Relaxed point defects in Mg2Sn2As3P (C2)

Each is one defect in a periodic cell, named by the atoms that it adds and removes. Nearby atoms may have rearranged, and its site needn't be the most stable one. Unless it was free, the lattice is the bulk crystal's, which may come from another functional.

One interstitial Li atom (As24LiMg16P8Sn16), relaxed in r2SCAN+rVV10 with the lattice free:
65
Lattice="0.0036 -12.1137 0.0011 -10.5445 -6.0533 -5.3882 15.9602 12.1094 -5.3445" pbc="T T T"
As 5.409 -4.486 -10.712
Li 3.421 -2.994 -10.054
Mg 3.431 -6.127 -9.985
Mg 3.444 0.071 -10.01
As 1.423 -4.503 -9.391
Sn -0.621 -6.026 -8.706
Sn -0.595 0.054 -8.702
Sn 6.046 3.082 -8.692
Sn 6.131 -2.978 -8.65
P -2.576 -4.545 -8.054
P 4.053 -1.562 -8.088
P -2.564 -10.607 -8.05
P 4.067 4.521 -8.031
P 10.679 7.564 -8.023
Sn 2.086 -9.034 -7.382
Sn 8.719 0.061 -7.382
Sn 8.718 6.101 -7.376
Sn 2.042 -2.988 -7.311
As -6.552 -10.561 -6.693
As 0.074 -7.528 -6.683
As -6.571 -4.505 -6.7
As 0.036 -1.466 -6.666
As 13.318 -1.484 -6.676
As 6.685 1.537 -6.685
As 13.33 4.571 -6.677
As 6.708 -4.523 -6.644
Mg -1.941 -9.086 -6.113
Mg 4.686 -6.077 -6.088
Mg -1.957 -3.049 -6.093
Mg 4.672 -0.019 -6.122
Mg 11.257 3.017 -6.104
Mg 11.31 9.074 -6.081
As -3.914 -13.586 -5.376
As -10.519 -10.545 -5.388
As -3.923 -7.537 -5.386
As 9.337 -1.483 -5.368
As 2.714 1.543 -5.365
As 2.726 -4.52 -5.322
As 9.324 4.578 -5.344
Mg -5.897 -9.088 -4.643
Mg 0.735 -6.066 -4.626
Mg -5.876 -3.044 -4.647
Mg 7.367 -3.032 -4.6
Mg 0.745 -0.008 -4.621
Mg 7.354 3.007 -4.625
As -7.864 -13.572 -4.065
As -1.271 -10.57 -4.07
As -7.903 -7.523 -4.052
As 5.346 -1.474 -4.052
As 5.367 -7.533 -4.033
As -1.268 -4.508 -4.036
As 11.961 7.618 -4.015
Sn -3.313 -5.986 -3.365
Sn -3.294 -12.059 -3.346
Sn 3.358 -9.041 -3.34
Sn 3.34 -2.968 -3.308
P -5.272 -10.606 -2.699
P 1.393 -7.575 -2.691
P 1.357 -1.521 -2.675
Sn -0.583 -9.024 -2.093
Sn 6.009 -6.004 -2.014
Sn -0.619 -2.969 -2.028
Sn 5.992 0.051 -2.026
Mg 1.982 -6.064 -0.735
Mg 1.969 -0.019 -0.724
